Relaxed structures: R-3c Al2O3(0001) on P4/nmm LaCuOS(101)

4 cells of Al2O3(0001) on 2 of LaCuOS(101), with [10-10] along [010]; the film is strained by −1.6% and −3.6% in the plane and +1.4% along its normal. The learned potential PET-MAD placed the film on the substrate, for up to three pairs of terminations. DFT then relaxed up to 6 Å on each side of the interface, with the rest of the substrate held and the rest of the film rigid, and the same atoms of each slab alone.

The interface (64 Al, 24 Cu, 24 La, 120 O and 24 S atoms), relaxed in r2SCAN+rVV10:
256
Lattice="7.929 0 0 0 9.3466 0 0 0 51.84" pbc="T T F"
La 0.002 6.984 6.734
La 3.966 6.984 6.734
O 1.984 5.944 6.931
O 5.949 5.944 6.931
S 1.989 9.231 7.594
S 5.954 9.231 7.594
Cu 0.005 1.007 7.709
Cu 3.97 1.007 7.709
S 0.003 3.155 8.453
S 3.967 3.155 8.453
O 0.003 6.518 8.888
O 3.967 6.518 8.888
Cu 1.983 1.986 9.108
Cu 5.947 1.986 9.108
La 1.982 5.305 9.34
La 5.947 5.305 9.34
La 3.963 8.467 10.268
La 7.927 8.467 10.268
O 1.983 7.282 10.718
O 5.947 7.282 10.718
Cu 0.004 2.648 10.771
Cu 3.968 2.648 10.771
S 1.988 1.373 11.373
S 5.952 1.373 11.373
S 0 4.682 11.964
S 3.965 4.682 11.964
Cu 1.982 3.461 12.536
Cu 5.947 3.461 12.536
O 0 8.134 12.536
O 3.965 8.134 12.536
La 1.982 6.988 13.073
La 5.947 6.988 13.073
La 0 0.775 13.794
La 3.965 0.775 13.794
Cu 0 4.302 14.331
Cu 3.965 4.302 14.331
O 1.982 8.975 14.331
O 5.947 8.975 14.331
S 1.982 3.081 14.902
S 5.947 3.081 14.902
S 0 6.363 15.554
S 3.965 6.363 15.554
O 0 0.469 16.126
O 3.965 0.469 16.126
Cu 1.982 5.143 16.126
Cu 5.947 5.143 16.126
La 1.982 8.669 16.663
La 5.947 8.669 16.663
La 0 2.457 17.384
La 3.965 2.457 17.384
O 1.982 1.31 17.921
O 5.947 1.31 17.921
Cu 0 5.983 17.921
Cu 3.965 5.983 17.921
S 1.982 4.763 18.492
S 5.947 4.763 18.492
S 0 8.045 19.144
S 3.965 8.045 19.144
O 0 2.151 19.716
O 3.965 2.151 19.716
Cu 1.982 6.824 19.716
Cu 5.947 6.824 19.716
La 1.982 1.004 20.253
La 5.947 1.004 20.253
La 0 4.138 20.974
La 3.965 4.138 20.974
O 1.982 2.992 21.511
O 5.947 2.992 21.511
Cu 0 7.665 21.511
Cu 3.965 7.665 21.511
S 1.982 6.444 22.083
S 5.947 6.444 22.083
S 0.009 0.395 22.743
S 3.954 0.395 22.671
O 0 3.82 23.327
O 3.958 3.837 23.319
Cu 1.974 8.459 23.334
Cu 5.94 8.471 23.296
La 1.988 2.686 23.818
La 5.934 2.655 23.794
La 3.978 5.803 24.661
La 7.903 5.806 24.683
Cu 3.929 9.133 24.936
Cu 0.004 9.116 25.037
O 6.002 4.575 25.136
O 1.91 4.625 25.186
S 5.933 7.992 25.617
S 1.99 7.973 25.703
S 3.912 1.957 26.321
Cu 5.803 0.73 26.424
Cu 2.029 0.734 26.465
S 7.879 1.802 26.611
O 4.017 5.318 26.893
O 7.825 5.529 27.243
La 5.826 4.084 27.407
La 2.101 4.381 27.486
Al 7.697 1.383 28.879
Al 7.692 6.124 28.888
Al 3.666 8.438 29.042
O 1.129 0.599 29.547
O 6.325 0.551 29.504
O 7.605 3.023 29.511
O 2.312 7.542 29.524
O 5.08 7.64 29.522
O 3.655 0.702 29.561
O 2.32 2.919 29.586
O 5.09 2.978 29.596
O 6.318 5.235 29.574
O 1.111 5.284 29.637
O 3.632 5.315 29.631
O 7.613 7.689 29.565
Al 3.69 3.72 30.321
Al 5.069 1.366 30.406
Al 5.022 6.126 30.424
Al 1.033 8.408 30.442
Al 0.993 3.714 30.496
Al 2.321 1.357 30.669
Al 6.376 3.716 30.733
Al 2.354 6.125 30.716
Al 6.345 8.415 30.659
O 3.742 2.226 31.661
O 2.361 4.429 31.708
O 4.956 4.535 31.685
O 6.22 6.782 31.739
O 7.725 9.107 31.747
O 2.276 9.15 31.737
O 5.017 9.318 31.73
O 6.239 2.127 31.752
O 1.054 2.285 31.751
O 7.741 4.439 31.774
O 3.773 6.786 31.758
O 1.074 6.956 31.758
Al 7.665 1.369 32.603
Al 7.662 6.085 32.607
Al 3.692 8.41 32.604
Al 3.695 3.732 32.779
Al 5.028 1.377 33.049
Al 1.012 3.72 33.082
Al 5.006 6.108 33.06
Al 1.038 8.407 33.056
O 3.686 0.492 33.947
O 0.947 0.674 33.944
O 7.651 2.828 33.947
O 4.911 3.011 33.944
O 3.686 5.165 33.947
O 0.947 5.347 33.944
O 7.651 7.502 33.947
O 4.911 7.684 33.944
O 6.427 0.676 33.952
O 2.463 3.012 33.952
O 6.427 5.349 33.952
O 2.463 7.686 33.952
Al 2.373 1.397 34.818
Al 6.338 3.734 34.818
Al 2.373 6.07 34.818
Al 6.338 8.407 34.818
Al 7.644 1.391 35.267
Al 3.679 3.727 35.267
Al 7.644 6.064 35.267
Al 3.679 8.4 35.267
O 1.14 2.115 36.14
O 3.59 2.112 36.132
O 6.331 2.297 36.136
O 7.555 4.449 36.132
O 5.104 4.452 36.14
O 2.367 4.634 36.136
O 1.14 6.788 36.14
O 3.59 6.786 36.132
O 6.331 6.97 36.136
O 5.104 9.125 36.14
O 7.555 9.122 36.132
O 2.367 9.307 36.136
Al 5.017 1.392 37.006
Al 1.052 3.729 37.006
Al 5.017 6.065 37.006
Al 1.052 8.402 37.006
Al 2.358 1.397 37.455
Al 6.323 3.734 37.455
Al 2.358 6.07 37.455
Al 6.323 8.407 37.455
O 1.043 0.492 38.325
O 3.784 0.676 38.329
O 6.233 0.674 38.321
O 5.008 2.828 38.325
O 2.268 3.011 38.321
O 7.749 3.012 38.329
O 1.043 5.165 38.325
O 3.784 5.349 38.329
O 6.233 5.347 38.321
O 5.008 7.502 38.325
O 2.268 7.684 38.321
O 7.749 7.686 38.329
Al 7.659 1.397 39.195
Al 3.695 3.734 39.195
Al 7.659 6.07 39.195
Al 3.695 8.407 39.195
Al 5.001 1.391 39.644
Al 1.036 3.727 39.644
Al 5.001 6.064 39.644
Al 1.036 8.4 39.644
O 0.947 2.112 40.509
O 6.426 2.115 40.518
O 3.688 2.297 40.514
O 4.912 4.449 40.509
O 2.461 4.452 40.518
O 7.653 4.634 40.514
O 0.947 6.786 40.509
O 6.426 6.788 40.518
O 3.688 6.97 40.514
O 2.461 9.125 40.518
O 4.912 9.122 40.509
O 7.653 9.307 40.514
Al 2.372 1.391 41.387
Al 6.337 3.728 41.387
Al 2.372 6.065 41.387
Al 6.337 8.401 41.387
Al 7.641 1.397 41.821
Al 3.676 3.734 41.821
Al 7.641 6.07 41.821
Al 3.676 8.407 41.821
O 6.322 0.514 42.716
O 1.121 0.662 42.717
O 3.607 0.669 42.706
O 2.357 2.851 42.716
O 5.085 2.999 42.717
O 7.571 3.006 42.706
O 6.322 5.187 42.716
O 1.121 5.335 42.717
O 3.607 5.343 42.706
O 2.357 7.524 42.716
O 5.085 7.672 42.717
O 7.571 7.679 42.706
Al 5.009 1.39 43.726
Al 1.045 3.727 43.726
Al 5.009 6.064 43.726
Al 1.045 8.4 43.726
Al 2.357 1.388 43.971
Al 6.321 3.725 43.971
Al 2.357 6.061 43.971
Al 6.321 8.398 43.971
O 3.722 2.06 44.899
O 6.214 2.196 44.895
O 1.114 2.264 44.902
O 7.686 4.396 44.899
O 2.249 4.533 44.895
O 5.078 4.601 44.902
O 3.722 6.733 44.899
O 1.114 6.937 44.902
O 6.214 6.87 44.895
O 7.686 9.07 44.899
O 2.249 9.206 44.895
O 5.078 9.274 44.902
Al 7.647 1.377 45.146
Al 3.682 3.713 45.146
Al 7.647 6.05 45.146
Al 3.682 8.386 45.146

The strained slab of R-3c Al2O3(0001) alone (64 Al and 96 O atoms), relaxed in r2SCAN+rVV10:
160
Lattice="7.929 0 0 0 9.3466 0 0 0 30.24" pbc="T T F"
Al 7.646 1.411 7.222
Al 3.682 3.748 7.222
Al 7.647 6.084 7.222
Al 3.682 8.421 7.222
O 6.25 0.524 7.446
O 3.645 0.728 7.448
O 2.286 2.861 7.446
O 7.609 3.065 7.448
O 6.25 5.197 7.446
O 3.645 5.402 7.449
O 2.286 7.534 7.446
O 7.609 7.738 7.448
O 1.15 0.589 7.454
O 5.115 2.925 7.454
O 1.151 5.262 7.454
O 5.115 7.599 7.454
Al 5.009 1.399 8.376
Al 1.044 3.735 8.376
Al 5.009 6.072 8.376
Al 1.044 8.409 8.376
Al 2.357 1.396 8.621
Al 6.321 3.733 8.621
Al 2.356 6.07 8.621
Al 6.321 8.406 8.621
O 3.759 2.118 9.642
O 6.243 2.126 9.633
O 1.044 2.273 9.632
O 2.279 4.461 9.632
O 7.724 4.455 9.642
O 5.007 4.61 9.632
O 3.759 6.791 9.642
O 6.243 6.799 9.633
O 1.043 6.947 9.632
O 2.278 9.135 9.633
O 7.724 9.128 9.642
O 5.008 9.283 9.632
Al 7.653 1.391 10.53
Al 3.689 3.727 10.53
Al 7.653 6.064 10.53
Al 3.689 8.4 10.53
Al 4.993 1.396 10.964
Al 1.028 3.733 10.964
Al 4.993 6.069 10.964
Al 1.028 8.406 10.964
O 3.678 0.49 11.838
O 0.938 0.672 11.834
O 6.418 0.674 11.842
O 7.642 2.827 11.838
O 2.454 3.011 11.842
O 4.902 3.009 11.834
O 3.678 5.163 11.838
O 0.938 5.346 11.834
O 6.418 5.347 11.842
O 7.642 7.5 11.838
O 2.454 7.684 11.842
O 4.902 7.682 11.834
Al 2.364 1.396 12.708
Al 6.329 3.732 12.708
Al 2.364 6.069 12.708
Al 6.329 8.406 12.708
Al 7.635 1.389 13.157
Al 3.671 3.725 13.157
Al 7.635 6.062 13.157
Al 3.671 8.399 13.157
O 1.131 2.113 14.031
O 3.581 2.111 14.022
O 6.323 2.295 14.026
O 5.096 4.45 14.031
O 7.546 4.447 14.022
O 2.358 4.632 14.026
O 1.131 6.787 14.031
O 3.581 6.784 14.022
O 6.323 6.969 14.026
O 5.096 9.123 14.031
O 7.546 9.121 14.022
O 2.358 9.305 14.026
Al 5.008 1.39 14.897
Al 1.043 3.727 14.897
Al 5.008 6.064 14.897
Al 1.043 8.4 14.897
Al 2.349 1.395 15.345
Al 6.314 3.732 15.345
Al 2.349 6.069 15.345
Al 6.314 8.405 15.345
O 1.034 0.49 16.215
O 3.775 0.674 16.22
O 6.224 0.672 16.212
O 4.999 2.827 16.215
O 2.26 3.009 16.212
O 7.74 3.011 16.22
O 1.034 5.163 16.215
O 3.775 5.347 16.22
O 6.224 5.346 16.212
O 4.999 7.5 16.215
O 2.26 7.682 16.212
O 7.74 7.684 16.22
Al 7.65 1.396 17.086
Al 3.686 3.732 17.086
Al 7.65 6.069 17.086
Al 3.686 8.406 17.086
Al 4.992 1.389 17.534
Al 1.028 3.725 17.534
Al 4.992 6.062 17.534
Al 1.028 8.399 17.534
O 0.938 2.111 18.4
O 6.417 2.113 18.408
O 3.679 2.295 18.404
O 2.453 4.45 18.408
O 4.903 4.447 18.4
O 7.644 4.632 18.404
O 0.938 6.784 18.4
O 6.417 6.787 18.408
O 3.679 6.969 18.404
O 2.453 9.123 18.408
O 4.903 9.121 18.4
O 7.644 9.305 18.404
Al 2.363 1.39 19.277
Al 6.328 3.726 19.277
Al 2.363 6.063 19.277
Al 6.328 8.4 19.277
Al 7.632 1.395 19.712
Al 3.668 3.732 19.712
Al 7.632 6.069 19.712
Al 3.668 8.405 19.712
O 6.313 0.512 20.606
O 1.112 0.66 20.607
O 3.598 0.667 20.597
O 2.348 2.849 20.606
O 5.076 2.997 20.607
O 7.562 3.004 20.597
O 6.313 5.186 20.606
O 1.112 5.334 20.607
O 3.598 5.341 20.597
O 2.348 7.522 20.606
O 5.076 7.67 20.607
O 7.562 7.678 20.597
Al 5 1.389 21.617
Al 1.036 3.725 21.617
Al 5 6.062 21.617
Al 1.036 8.399 21.617
Al 2.348 1.387 21.861
Al 6.313 3.723 21.861
Al 2.348 6.06 21.861
Al 6.313 8.397 21.861
O 3.713 2.058 22.789
O 6.205 2.195 22.785
O 1.105 2.262 22.792
O 7.677 4.395 22.789
O 2.24 4.532 22.785
O 5.069 4.599 22.792
O 3.713 6.731 22.789
O 1.105 6.936 22.792
O 6.205 6.868 22.785
O 7.677 9.068 22.789
O 2.24 9.205 22.785
O 5.069 9.272 22.792
Al 7.638 1.375 23.037
Al 3.673 3.712 23.037
Al 7.638 6.048 23.037
Al 3.673 8.385 23.037

The interface (64 Al, 24 Cu, 24 La, 120 O and 24 S atoms), relaxed in r2SCAN+rVV10:
256
Lattice="7.929 0 0 0 9.3466 0 0 0 51.84" pbc="T T F"
S 0.005 1.304 6.645
S 3.97 1.304 6.645
O 3.963 4.824 6.999
O 7.927 4.824 6.999
Cu 1.985 0.558 7.419
Cu 5.95 0.558 7.419
La 1.975 3.729 7.462
La 5.94 3.729 7.462
La 3.963 6.772 8.308
La 7.927 6.772 8.308
O 1.981 5.675 8.777
O 5.945 5.675 8.777
Cu 0.003 1.07 9.005
Cu 3.967 1.07 9.005
S 1.989 9.019 9.548
S 5.954 9.019 9.548
S 0.005 3.103 10.096
S 3.97 3.103 10.096
Cu 1.982 1.807 10.639
Cu 5.946 1.807 10.639
O 0 6.44 10.601
O 3.965 6.44 10.601
La 1.98 5.316 11.171
La 5.945 5.316 11.171
La 0 8.44 11.893
La 3.965 8.44 11.893
Cu 0 2.62 12.43
Cu 3.965 2.62 12.43
O 1.982 7.294 12.43
O 5.947 7.294 12.43
S 1.982 1.4 13.002
S 5.947 1.4 13.002
S 0 4.682 13.654
S 3.965 4.682 13.654
Cu 1.982 3.461 14.225
Cu 5.947 3.461 14.225
O 0 8.134 14.225
O 3.965 8.134 14.225
La 1.982 6.988 14.762
La 5.947 6.988 14.762
La 0 0.775 15.483
La 3.965 0.775 15.483
Cu 0 4.302 16.02
Cu 3.965 4.302 16.02
O 1.982 8.975 16.02
O 5.947 8.975 16.02
S 1.982 3.081 16.592
S 5.947 3.081 16.592
S 0 6.363 17.244
S 3.965 6.363 17.244
O 0 0.469 17.815
O 3.965 0.469 17.815
Cu 1.982 5.143 17.815
Cu 5.947 5.143 17.815
La 1.982 8.669 18.352
La 5.947 8.669 18.352
La 0 2.457 19.073
La 3.965 2.457 19.073
O 1.982 1.31 19.61
O 5.947 1.31 19.61
Cu 0 5.983 19.61
Cu 3.965 5.983 19.61
S 1.982 4.763 20.182
S 5.947 4.763 20.182
S 0 8.045 20.834
S 3.965 8.045 20.834
O 0 2.151 21.406
O 3.965 2.151 21.406
Cu 1.982 6.824 21.406
Cu 5.947 6.824 21.406
La 1.982 1.004 21.943
La 5.947 1.004 21.943
La 3.967 4.129 22.791
La 7.927 4.128 22.787
Cu 0.033 7.498 23.149
Cu 3.926 7.498 23.15
O 5.947 2.987 23.309
O 1.982 2.967 23.376
S 5.946 6.257 23.669
S 1.979 6.29 23.775
S 3.995 0.321 24.239
S 7.892 0.322 24.237
Cu 5.943 8.359 24.557
Cu 1.976 8.306 24.76
La 5.941 2.278 25.487
O 4.011 3.678 25.46
O 7.885 3.682 25.456
La 1.989 2.622 25.647
Cu 4.022 8.575 26.346
Cu 7.863 8.576 26.342
S 5.943 7.576 26.901
S 1.978 9.289 26.968
La 7.66 5.1 27.387
O 5.94 3.396 27.484
O 1.986 4.784 27.516
La 4.251 5.097 27.456
Al 1.951 0.399 29.23
Al 5.931 2.802 29.178
Al 5.936 7.58 29.222
Al 1.955 5.071 29.34
O 5.911 5.839 29.498
O 0.539 5.979 29.608
O 5.886 1.179 29.682
O 0.594 1.334 29.707
O 3.355 1.254 29.716
O 4.517 3.701 29.669
O 7.356 3.655 29.664
O 3.398 5.931 29.664
O 4.528 8.34 29.733
O 1.919 3.469 29.816
O 1.913 8.139 29.793
O 7.361 8.286 29.753
Al 7.251 0.493 30.621
Al 3.285 2.763 30.653
Al 7.234 5.152 30.655
Al 3.288 7.489 30.657
Al 4.592 0.473 30.859
Al 0.639 2.786 30.896
Al 4.574 5.128 30.93
Al 0.631 7.517 30.908
O 7.25 1.942 31.883
O 2.038 2.086 31.935
O 4.517 2.08 31.881
O 3.292 4.261 31.902
O 0.532 4.424 31.89
O 5.991 4.434 31.865
O 7.234 6.595 31.854
O 2.033 6.728 31.886
O 4.525 6.724 31.869
O 3.3 8.92 31.92
O 0.538 9.092 31.919
O 5.995 9.116 31.897
Al 1.967 0.472 32.773
Al 5.925 2.805 32.767
Al 1.959 5.136 32.78
Al 5.925 7.504 32.762
Al 7.234 0.472 33.215
Al 3.262 2.797 33.227
Al 7.232 5.143 33.233
Al 3.262 7.483 33.229
O 0.726 1.192 34.093
O 3.175 1.193 34.085
O 5.915 1.376 34.088
O 4.691 3.528 34.093
O 7.14 3.53 34.085
O 1.95 3.712 34.088
O 0.726 5.865 34.093
O 3.175 5.867 34.085
O 5.915 6.049 34.088
O 4.691 8.202 34.093
O 7.14 8.203 34.085
O 1.95 8.386 34.088
Al 4.601 0.47 34.959
Al 0.637 2.807 34.959
Al 4.601 5.144 34.959
Al 0.637 7.48 34.959
Al 1.943 0.477 35.407
Al 5.908 2.814 35.407
Al 1.943 5.15 35.407
Al 5.908 7.487 35.407
O 4.595 1.907 36.277
O 1.854 2.092 36.273
O 7.333 2.089 36.281
O 0.631 4.244 36.277
O 3.368 4.426 36.281
O 5.819 4.428 36.273
O 4.595 6.58 36.277
O 1.854 6.765 36.273
O 7.333 6.762 36.281
O 0.631 8.917 36.277
O 3.368 9.099 36.281
O 5.819 9.101 36.273
Al 7.245 0.475 37.147
Al 3.28 2.812 37.147
Al 7.245 5.149 37.147
Al 3.28 7.485 37.147
Al 4.587 0.47 37.596
Al 0.622 2.807 37.596
Al 4.587 5.144 37.596
Al 0.622 7.48 37.596
O 0.532 1.193 38.462
O 6.012 1.192 38.47
O 3.272 1.376 38.466
O 2.048 3.528 38.47
O 4.497 3.53 38.462
O 7.236 3.712 38.466
O 0.532 5.867 38.462
O 6.012 5.865 38.47
O 3.272 6.049 38.466
O 2.048 8.202 38.47
O 4.497 8.203 38.462
O 7.236 8.386 38.466
Al 1.958 0.47 39.336
Al 5.923 2.807 39.336
Al 1.958 5.144 39.336
Al 5.923 7.48 39.336
Al 7.229 0.477 39.785
Al 3.265 2.814 39.785
Al 7.229 5.15 39.785
Al 3.265 7.487 39.785
O 1.952 1.907 40.655
O 4.69 2.089 40.659
O 7.14 2.092 40.65
O 5.917 4.244 40.655
O 0.725 4.426 40.659
O 3.176 4.428 40.65
O 1.952 6.58 40.655
O 4.69 6.762 40.659
O 7.14 6.765 40.65
O 5.917 8.917 40.655
O 0.725 9.099 40.659
O 3.176 9.101 40.65
Al 4.6 0.476 41.528
Al 0.636 2.813 41.528
Al 4.6 5.149 41.528
Al 0.636 7.486 41.528
Al 1.94 0.47 41.962
Al 5.905 2.807 41.962
Al 1.94 5.144 41.962
Al 5.905 7.48 41.962
O 5.835 1.198 42.847
O 1.871 3.535 42.847
O 5.835 5.872 42.847
O 1.871 8.208 42.847
O 3.349 1.205 42.858
O 0.621 1.353 42.857
O 7.313 3.542 42.858
O 4.585 3.69 42.857
O 3.349 5.879 42.858
O 0.621 6.027 42.857
O 7.313 8.215 42.858
O 4.585 8.363 42.857
Al 7.237 0.477 43.867
Al 3.273 2.814 43.867
Al 7.237 5.15 43.867
Al 3.273 7.487 43.867
Al 4.585 0.479 44.112
Al 0.621 2.816 44.112
Al 4.585 5.152 44.112
Al 0.621 7.489 44.112
O 7.306 1.94 45.043
O 4.478 2.008 45.035
O 1.986 2.144 45.04
O 0.513 4.344 45.035
O 3.342 4.277 45.043
O 5.95 4.481 45.04
O 7.306 6.614 45.043
O 4.478 6.681 45.035
O 1.986 6.818 45.04
O 0.513 9.018 45.035
O 3.342 8.95 45.043
O 5.95 9.154 45.04
Al 1.946 0.491 45.287
Al 5.911 2.828 45.287
Al 1.946 5.164 45.287
Al 5.911 7.501 45.287
